Relaxed crystal structures

Ag8AuV7F48 (C2/m), relaxed in r2SCAN:
{"group": "C2/m", "cell": {"a": 17.487, "b": 12.071, "c": 10.495, "beta": 120.22}, "sites": [["Au", "2a", 0, 0, 0], ["V", "2b", 0, 0.5, 0], ["V", "2c", 0, 0, 0.5], ["V", "2d", 0, 0.5, 0.5], ["V", "4e", 0.25, 0.25, 0], ["V", "4f", 0.25, 0.25, 0.5], ["Ag", "4i", 0.2598, 0, 0.2548], ["Ag", "4i", 0.2474, 0, 0.7434], ["Ag", "8j", 0.0003, 0.2525, 0.2566], ["F", "4i", 0.1235, 0, 0.0493], ["F", "8j", 0.0283, 0.116, 0.1485], ["F", "4i", 0.6092, 0, 0.0264], ["F", "8j", 0.5334, 0.1042, 0.139], ["F", "4i", 0.1063, 0, 0.5134], ["F", "8j", 0.0388, 0.105, 0.6389], ["F", "4i", 0.6059, 0, 0.5125], ["F", "8j", 0.539, 0.1046, 0.6399], ["F", "8j", 0.3602, 0.2387, 0.0324], ["F", "8j", 0.28, 0.374, 0.1074], ["F", "8j", 0.2813, 0.1699, 0.1628], ["F", "8j", 0.3595, 0.2414, 0.5263], ["F", "8j", 0.2814, 0.3704, 0.6134], ["F", "8j", 0.2832, 0.164, 0.6586]]}

Ag8CuV7F48 (C2/m), relaxed in r2SCAN:
{"group": "C2/m", "cell": {"a": 17.843, "b": 11.874, "c": 10.462, "beta": 121.51}, "sites": [["Cu", "2a", 0, 0, 0], ["V", "2b", 0, 0.5, 0], ["V", "2c", 0, 0, 0.5], ["V", "2d", 0, 0.5, 0.5], ["V", "4e", 0.25, 0.25, 0], ["V", "4f", 0.25, 0.25, 0.5], ["Ag", "4i", 0.2497, 0, 0.2399], ["Ag", "4i", 0.2453, 0, 0.7429], ["Ag", "8j", 0.0009, 0.2439, 0.2483], ["F", "4i", 0.1174, 0, 0.0621], ["F", "8j", 0.0209, 0.11, 0.1387], ["F", "4i", 0.6073, 0, 0.0264], ["F", "8j", 0.535, 0.1059, 0.1413], ["F", "4i", 0.1028, 0, 0.5081], ["F", "8j", 0.0423, 0.107, 0.6409], ["F", "4i", 0.6119, 0, 0.5458], ["F", "8j", 0.5272, 0.1066, 0.6387], ["F", "8j", 0.3573, 0.2362, 0.0285], ["F", "8j", 0.2822, 0.3784, 0.1041], ["F", "8j", 0.2853, 0.1722, 0.1693], ["F", "8j", 0.3585, 0.2378, 0.5312], ["F", "8j", 0.2824, 0.374, 0.6118], ["F", "8j", 0.282, 0.1657, 0.6627]]}

Ag8HgV7F48 (P21/m), relaxed in r2SCAN:
{"group": "P2_1/m", "cell": {"a": 10.367, "b": 12.153, "c": 15.158, "beta": 95.83}, "sites": [["Ag", "2a", 0, 0, 0], ["Ag", "2b", 0.5, 0, 0], ["Ag", "2c", 0, 0, 0.5], ["Ag", "2d", 0.5, 0, 0.5], ["Ag", "2e", 0.2275, 0.25, 0.2246], ["Ag", "2e", 0.2567, 0.25, 0.7388], ["Ag", "2e", 0.7274, 0.25, 0.2312], ["Ag", "2e", 0.7543, 0.25, 0.74], ["Hg", "2e", 0.2456, 0.25, 0.4841], ["V", "2e", 0.2506, 0.25, 0.9862], ["V", "2e", 0.7431, 0.25, 0.4873], ["V", "2e", 0.7522, 0.25, 0.988], ["V", "4f", 0.0152, 0.5021, 0.7545], ["V", "4f", 0.4872, 0.0014, 0.245], ["F", "2e", 0.1615, 0.25, 0.3521], ["F", "2e", 0.172, 0.25, 0.8748], ["F", "2e", 0.3303, 0.25, 0.0982], ["F", "2e", 0.3368, 0.25, 0.6155], ["F", "2e", 0.6548, 0.25, 0.38], ["F", "2e", 0.6637, 0.25, 0.8803], ["F", "2e", 0.8307, 0.25, 0.595], ["F", "2e", 0.8415, 0.25, 0.0953], ["F", "4f", 0.0634, 0.004, 0.3567], ["F", "4f", 0.0662, 0.6237, 0.226], ["F", "4f", 0.0932, 0.6281, 0.7322], ["F", "4f", 0.0936, 0.5021, 0.8656], ["F", "4f", 0.1113, 0.1269, 0.5414], ["F", "4f", 0.1161, 0.0773, 0.205], ["F", "4f", 0.1421, 0.1479, 0.0206], ["F", "4f", 0.1445, 0.6452, 0.0481], ["F", "4f", 0.1486, 0.0739, 0.7214], ["F", "4f", 0.156, 0.6438, 0.5474], ["F", "4f", 0.353, 0.6472, 0.9742], ["F", "4f", 0.3578, 0.0999, 0.4509], ["F", "4f", 0.3576, 0.1453, 0.9561], ["F", "4f", 0.3598, 0.5792, 0.283], ["F", "4f", 0.3645, 0.6482, 0.4745], ["F", "4f", 0.3838, 0.5814, 0.7942], ["F", "4f", 0.404, 0.003, 0.1351], ["F", "4f", 0.4074, 0.1258, 0.2682], ["F", "4f", 0.4288, 0.5008, 0.6462], ["F", "4f", 0.431, 0.121, 0.7827]]}

AgVF6 (P21/m), no spin, relaxed in r2SCAN:
{"group": "P2_1/m", "cell": {"a": 5.14, "b": 12.168, "c": 7.457, "beta": 99.12}, "sites": [["Ag", "2b", 0.5, 0, 0], ["Ag", "2e", 0.0187, 0.25, 0.5263], ["V", "2d", 0.5, 0, 0.5], ["V", "2e", 0.9975, 0.25, 0.0183], ["F", "2e", 0.1924, 0.25, 0.2391], ["F", "2e", 0.7997, 0.25, 0.798], ["F", "4f", 0.2036, 0.1474, 0.9409], ["F", "4f", 0.2053, 0.6453, 0.9085], ["F", "4f", 0.2464, 0.0806, 0.5763], ["F", "4f", 0.3174, 0.5021, 0.2748], ["F", "4f", 0.3391, 0.623, 0.5527]]}

TlAg8V7F48 (P21/m), relaxed in r2SCAN:
{"group": "P2_1/m", "cell": {"a": 10.331, "b": 12.113, "c": 15.102, "beta": 96.66}, "sites": [["Ag", "2a", 0, 0, 0], ["Ag", "2b", 0.5, 0, 0], ["Ag", "2c", 0, 0, 0.5], ["Ag", "2d", 0.5, 0, 0.5], ["Ag", "2e", 0.2293, 0.25, 0.2231], ["Ag", "2e", 0.2512, 0.25, 0.736], ["Ag", "2e", 0.7295, 0.25, 0.2295], ["Ag", "2e", 0.749, 0.25, 0.737], ["Tl", "2e", 0.2485, 0.25, 0.4853], ["V", "2e", 0.2513, 0.25, 0.9869], ["V", "2e", 0.7425, 0.25, 0.4853], ["V", "2e", 0.7536, 0.25, 0.9867], ["V", "4f", 0.0135, 0.5007, 0.7526], ["V", "4f", 0.4898, 0.0013, 0.2461], ["F", "2e", 0.1545, 0.25, 0.357], ["F", "2e", 0.1621, 0.25, 0.8785], ["F", "2e", 0.3422, 0.25, 0.0961], ["F", "2e", 0.3562, 0.25, 0.6098], ["F", "2e", 0.6495, 0.25, 0.3785], ["F", "2e", 0.6612, 0.25, 0.879], ["F", "2e", 0.8345, 0.25, 0.5928], ["F", "2e", 0.8471, 0.25, 0.0941], ["F", "4f", 0.0644, 0.0023, 0.3619], ["F", "4f", 0.0665, 0.6269, 0.231], ["F", "4f", 0.09, 0.6281, 0.7314], ["F", "4f", 0.0915, 0.5, 0.8644], ["F", "4f", 0.1135, 0.1303, 0.5388], ["F", "4f", 0.1208, 0.0733, 0.2104], ["F", "4f", 0.1461, 0.1472, 0.026], ["F", "4f", 0.144, 0.645, 0.0505], ["F", "4f", 0.1483, 0.0733, 0.7189], ["F", "4f", 0.1582, 0.6435, 0.5506], ["F", "4f", 0.3502, 0.6468, 0.9743], ["F", "4f", 0.3573, 0.1022, 0.4476], ["F", "4f", 0.3547, 0.1444, 0.9527], ["F", "4f", 0.3613, 0.5776, 0.2851], ["F", "4f", 0.3638, 0.6479, 0.4747], ["F", "4f", 0.3798, 0.5798, 0.7928], ["F", "4f", 0.4047, 0.0022, 0.1357], ["F", "4f", 0.4121, 0.1272, 0.2687], ["F", "4f", 0.4248, 0.5012, 0.6432], ["F", "4f", 0.4302, 0.1224, 0.7797]]}

Ag8V7PoF48 (C2/m), relaxed in r2SCAN:
{"group": "C2/m", "cell": {"a": 17.613, "b": 12.081, "c": 9.779, "beta": 109.93}, "sites": [["Ag", "4i", 0.1226, 0, 0.7506], ["Ag", "4i", 0.3609, 0, 0.2646], ["Ag", "8j", 0.1315, 0.239, 0.2593], ["V", "2a", 0, 0, 0], ["V", "4e", 0.25, 0.25, 0], ["V", "4h", 0, 0.2539, 0.5], ["V", "4i", 0.2483, 0, 0.5108], ["Po", "2b", 0, 0.5, 0], ["F", "4i", 0.0971, 0, 0.9795], ["F", "4i", 0.1488, 0, 0.5199], ["F", "4i", 0.3471, 0, 0.4956], ["F", "4i", 0.3968, 0, 0.0631], ["F", "8j", 0.0328, 0.1042, 0.1373], ["F", "8j", 0.0356, 0.1488, 0.6368], ["F", "8j", 0.0358, 0.3582, 0.6348], ["F", "8j", 0.0509, 0.3768, 0.1563], ["F", "8j", 0.0958, 0.2516, 0.4732], ["F", "8j", 0.1552, 0.2473, 0.0291], ["F", "8j", 0.207, 0.3312, 0.8387], ["F", "8j", 0.219, 0.1029, 0.3679], ["F", "8j", 0.2231, 0.1265, 0.8937], ["F", "8j", 0.2233, 0.3934, 0.3569]]}

TlAg6V5F36 (C2/m), relaxed in r2SCAN:
{"group": "C2/m", "cell": {"a": 10.779, "b": 12.047, "c": 26.482, "beta": 121.13}, "sites": [["Tl", "4i", -0.0048, 0, 0.1668], ["V", "4i", 0.4973, 0, 0.1691], ["V", "4g", 0, 0.2643, 0], ["V", "8j", -0.0125, 0.2532, 0.3371], ["V", "2c", 0, 0, 0.5], ["V", "2d", 0, 0.5, 0.5], ["Ag", "4i", 0.2398, 0, 0.0072], ["Ag", "8j", 0.2462, 0.2499, 0.1678], ["Ag", "4i", 0.2347, 0, 0.3397], ["Ag", "4i", 0.7442, 0, 0.338], ["Ag", "4f", 0.25, 0.25, 0.5], ["F", "4i", 0.0299, 0, 0.2517], ["F", "4i", 0.963, 0, 0.0825], ["F", "8j", 0.1606, 0.1324, 0.1949], ["F", "8j", 0.8316, 0.1332, 0.1402], ["F", "4i", 0.5259, 0, 0.2416], ["F", "4i", 0.4662, 0, 0.0959], ["F", "8j", 0.6325, 0.1052, 0.1906], ["F", "8j", 0.3608, 0.1049, 0.1467], ["F", "8j", 0.0338, 0.2618, 0.0742], ["F", "8j", 0.1318, 0.369, 0.0179], ["F", "8j", 0.1374, 0.1607, 0.0227], ["F", "8j", 0.0193, 0.249, 0.4105], ["F", "8j", 0.9555, 0.256, 0.2632], ["F", "8j", 0.114, 0.365, 0.3572], ["F", "8j", 0.1339, 0.1577, 0.36], ["F", "8j", 0.8463, 0.3506, 0.3172], ["F", "8j", 0.8618, 0.141, 0.3156], ["F", "4i", 0.0228, 0, 0.5719], ["F", "8j", 0.1366, 0.1048, 0.5237], ["F", "4i", 0.5355, 0, 0.5741], ["F", "8j", 0.6356, 0.1047, 0.5206]]}

Ag6BiV5F36 (C2/m), no spin, relaxed in r2SCAN:
{"group": "C2/m", "cell": {"a": 10.791, "b": 12.262, "c": 26.303, "beta": 120.52}, "sites": [["Bi", "4i", -0.0091, 0, 0.1681], ["V", "4i", 0.4976, 0, 0.1716], ["V", "4g", 0, 0.2606, 0], ["V", "8j", -0.0182, 0.2547, 0.3394], ["V", "2c", 0, 0, 0.5], ["V", "2d", 0, 0.5, 0.5], ["Ag", "4i", 0.2511, 0, 0.0111], ["Ag", "8j", 0.2428, 0.2493, 0.1689], ["Ag", "4i", 0.2342, 0, 0.3464], ["Ag", "4i", 0.7365, 0, 0.3386], ["Ag", "4f", 0.25, 0.25, 0.5], ["F", "4i", 0.0329, 0, 0.2542], ["F", "4i", 0.9476, 0, 0.0819], ["F", "8j", 0.146, 0.1189, 0.1919], ["F", "8j", 0.8378, 0.12, 0.1453], ["F", "4i", 0.5198, 0, 0.2437], ["F", "4i", 0.4731, 0, 0.0987], ["F", "8j", 0.6319, 0.1032, 0.194], ["F", "8j", 0.3616, 0.1029, 0.1481], ["F", "8j", 0.0291, 0.2586, 0.0735], ["F", "8j", 0.1332, 0.3634, 0.0195], ["F", "8j", 0.1357, 0.1574, 0.0223], ["F", "8j", 0.0154, 0.2544, 0.4135], ["F", "8j", 0.9532, 0.2531, 0.2661], ["F", "8j", 0.1146, 0.3593, 0.3595], ["F", "8j", 0.1199, 0.1533, 0.3615], ["F", "8j", 0.8465, 0.3559, 0.319], ["F", "8j", 0.8498, 0.15, 0.3192], ["F", "4i", 0.0309, 0, 0.5736], ["F", "8j", 0.1349, 0.103, 0.5209], ["F", "4i", 0.5285, 0, 0.5732], ["F", "8j", 0.6355, 0.1028, 0.5219]]}

Ag8BeV7F48 (C2/m), relaxed in r2SCAN:
{"group": "C2/m", "cell": {"a": 18.265, "b": 10.961, "c": 9.647, "beta": 110.58}, "sites": [["Be", "2a", 0, 0, 0], ["V", "2b", 0, 0.5, 0], ["V", "4i", 0.2618, 0, 0.538], ["V", "4e", 0.25, 0.25, 0], ["V", "4h", 0, 0.2357, 0.5], ["Ag", "4i", 0.1081, 0, 0.8522], ["Ag", "4i", 0.3699, 0, 0.2606], ["Ag", "8j", 0.1057, 0.1895, 0.2156], ["F", "4i", 0.1026, 0, 1.1009], ["F", "8j", -0.0131, 0.1121, 0.1173], ["F", "4i", 0.4142, 0, 0.0486], ["F", "8j", 0.5414, 0.1156, 0.1354], ["F", "4i", 0.1749, 0, 0.5758], ["F", "4i", 0.3488, 0, 0.49], ["F", "8j", 0.3023, 0.1173, 0.6678], ["F", "8j", 0.2212, 0.1139, 0.3944], ["F", "8j", 0.1584, 0.2686, 0.0237], ["F", "8j", 0.2923, 0.3679, 0.1329], ["F", "8j", 0.2756, 0.1386, 0.1448], ["F", "8j", 0.0815, 0.2382, 0.4381], ["F", "8j", 0.0426, 0.3522, 0.6357], ["F", "8j", 0.0488, 0.1236, 0.6305]]}

Ag8CrV7F48 (C2/m), relaxed in r2SCAN:
{"group": "C2/m", "cell": {"a": 16.853, "b": 11.985, "c": 9.732, "beta": 110.46}, "sites": [["Cr", "2a", 0, 0, 0], ["V", "2b", 0, 0.5, 0], ["V", "4i", 0.2519, 0, 0.5231], ["V", "4e", 0.25, 0.25, 0], ["V", "4h", 0, 0.2622, 0.5], ["Ag", "4i", 0.1106, 0, 0.7685], ["Ag", "4i", 0.3573, 0, 0.2417], ["Ag", "8j", 0.1216, 0.2382, 0.2378], ["F", "4i", 0.1086, 0, 1.0153], ["F", "8j", 0.02, 0.1066, 0.1407], ["F", "4i", 0.3997, 0, 0.0251], ["F", "8j", 0.5362, 0.1054, 0.1375], ["F", "4i", 0.1527, 0, 0.551], ["F", "4i", 0.3495, 0, 0.4906], ["F", "8j", 0.2897, 0.1066, 0.6582], ["F", "8j", 0.2133, 0.1045, 0.3832], ["F", "8j", 0.1456, 0.2546, 0.0079], ["F", "8j", 0.2762, 0.3744, 0.1067], ["F", "8j", 0.2835, 0.168, 0.1649], ["F", "8j", 0.0984, 0.2602, 0.4688], ["F", "8j", 0.0373, 0.3673, 0.637], ["F", "8j", 0.0406, 0.157, 0.6373]]}

Ag8V7MoF48 (C2/m), relaxed in r2SCAN:
{"group": "C2/m", "cell": {"a": 14.778, "b": 12.663, "c": 9.991, "beta": 113.72}, "sites": [["Mo", "2a", 0, 0, 0], ["V", "2b", 0, 0.5, 0], ["V", "4i", 0.2637, 0, 0.4725], ["V", "4e", 0.25, 0.25, 0], ["V", "4h", 0, 0.2202, 0.5], ["Ag", "4i", 0.1866, 0, 0.7572], ["Ag", "4i", 0.4161, 0, 0.272], ["Ag", "8j", 0.1283, 0.2618, 0.2428], ["F", "4i", 0.1183, 0, 0.9799], ["F", "8j", 0.0465, 0.1028, 0.1461], ["F", "4i", 0.3677, 0, -0.0695], ["F", "8j", 0.5067, 0.1008, 0.1349], ["F", "4i", 0.1383, 0, 0.4403], ["F", "4i", 0.3945, 0, 0.5115], ["F", "8j", 0.2857, 0.0963, 0.6169], ["F", "8j", 0.246, 0.1025, 0.3439], ["F", "8j", 0.1277, 0.2238, -0.0159], ["F", "8j", 0.2714, 0.3171, 0.1694], ["F", "8j", 0.2905, 0.129, 0.0957], ["F", "8j", 0.111, 0.2232, 0.4684], ["F", "8j", 0.0496, 0.3198, 0.6373], ["F", "8j", 0.0499, 0.1199, 0.6351]]}
